Relaxed crystal structures

VBr3 (P-1), relaxed in r2SCAN+U:
{"group": "P-1", "cell": {"a": 6.469, "b": 6.47, "c": 7.409, "alpha": 89.97, "beta": 64.26, "gamma": 60.97}, "sites": [["V", "2i", 0.1715, 0.1713, 0.4996], ["Br", "2i", 0.0095, 0.0662, 0.2732], ["Br", "2i", 0.2939, 0.4228, 0.2711], ["Br", "2i", 0.3451, 0.2173, 0.7291]]}

Cs3V2Br9 (P63/mmc), relaxed in r2SCAN+U:
{"group": "P6_3/mmc", "cell": {"a": 7.666, "c": 19.007}, "sites": [["Cs", "2b", 0, 0, 0.25], ["Cs", "4f", "1/3", "2/3", 0.0759], ["V", "4f", "1/3", "2/3", 0.8415], ["Br", "6h", 0.514, 0.028, 0.25], ["Br", "12k", 0.8257, 0.6514, 0.0907]]}

VIBr2 (P-1), relaxed in r2SCAN+U:
{"group": "P-1", "cell": {"a": 6.791, "b": 6.781, "c": 7.633, "alpha": 88.97, "beta": 65.14, "gamma": 58.4}, "sites": [["V", "2i", 0.177, 0.1767, 0.5], ["I", "2i", 0.0022, 0.0737, 0.2651], ["Br", "2i", 0.2774, 0.4226, 0.2775], ["Br", "2i", 0.3508, 0.2076, 0.7214]]}

V2IBr5 (Cm), relaxed in r2SCAN+U:
{"group": "Cm", "cell": {"a": 6.537, "b": 11.542, "c": 6.871, "beta": 107.3}, "sites": [["V", "4b", 0, 0.1676, 0], ["I", "2a", 0.2403, 0, 0.2541], ["Br", "2a", 0.8001, 0, 0.7811], ["Br", "4b", 0.2527, 0.3193, 0.2216], ["Br", "4b", 0.7441, 0.3154, 0.7729]]}

Cs2VBr6 (I4/mmm), relaxed in r2SCAN+U:
{"group": "I4/mmm", "cell": {"a": 7.571, "c": 10.944}, "sites": [["Cs", "4d", 0, 0.5, 0.25], ["V", "2a", 0, 0, 0], ["Br", "4e", 0, 0, 0.2298], ["Br", "8h", 0.2324, 0.2324, 0]]}

VBr3 (C2/m), relaxed in r2SCAN+U:
{"group": "C2/m", "cell": {"a": 6.501, "b": 11.247, "c": 6.784, "beta": 107.24}, "sites": [["V", "4g", 0, 0.1655, 0], ["Br", "4i", 0.2149, 0, 0.2264], ["Br", "8j", 0.2551, 0.3189, 0.2283]]}
